Relaxed crystal structures

N (P42/mnm), relaxed in rev-vdW-DF2:
{"group": "P4_2/mnm", "cell": {"a": 4.075, "c": 5.272}, "sites": [["N", "4f", 0.0959, 0.0959, 0]]}

Ga2AlN3 (Imm2), relaxed in rev-vdW-DF2:
{"group": "Imm2", "cell": {"a": 3.172, "b": 9.517, "c": 4.48}, "sites": [["Ga", "4d", 0, 0.3342, 0], ["Al", "2a", 0, 0, 0.0012], ["N", "2b", 0, 0.5, 0.7367], ["N", "4d", 0, 0.1624, 0.7571]]}

Ga2AlN3 (Cmc21), relaxed in rev-vdW-DF2:
{"group": "Cmc2_1", "cell": {"a": 9.527, "b": 5.498, "c": 5.162}, "sites": [["Al", "4a", 0, 0.3354, 0], ["Ga", "8b", 0.1656, 0.8319, 0], ["N", "4a", 0, 0.3425, 0.3687], ["N", "8b", 0.1623, 0.8291, 0.3817]]}

ZnZrN2 (P3m1), relaxed in rev-vdW-DF2:
{"group": "P3m1", "cell": {"a": 3.281, "c": 5.284}, "sites": [["Zn", "1a", 0, 0, 0], ["Zr", "1b", "1/3", "2/3", 0.4473], ["N", "1a", 0, 0, 0.6332], ["N", "1c", "2/3", "1/3", 0.1913]]}

Mg2AsN3 (Cmc21), relaxed in rev-vdW-DF2:
{"group": "Cmc2_1", "cell": {"a": 9.959, "b": 5.765, "c": 5.086}, "sites": [["Mg", "8b", 0.1662, 0.1627, 0], ["As", "4a", 0, 0.3331, 0.4982], ["N", "4a", 0, 0.3656, 0.8656], ["N", "8b", 0.15, 0.188, 0.4105]]}

SrCaAl2Si2N6 (P1), relaxed in rev-vdW-DF2:
{"group": "P1", "cell": {"a": 5.124, "b": 5.703, "c": 5.734, "alpha": 119.94, "beta": 90.1, "gamma": 90.15}, "sites": [["Sr", "1a", 0, 0, 0], ["Ca", "1a", 0.4984, 0.6285, 0.617], ["Al", "1a", 0.0237, 0.3053, 0.6474], ["Al", "1a", 0.5257, 0.3454, 0.9879], ["Si", "1a", 0.0186, 0.6562, 0.2985], ["Si", "1a", 0.5215, 0.9925, 0.3408], ["N", "1a", 0.3581, 0.6809, 0.2386], ["N", "1a", 0.3826, 0.2322, 0.6471], ["N", "1a", 0.4988, 0.0762, 0.0874], ["N", "1a", 0.8554, 0.9683, 0.4175], ["N", "1a", 0.8796, 0.4355, 0.9875], ["N", "1a", 0.9883, 0.5559, 0.5345]]}
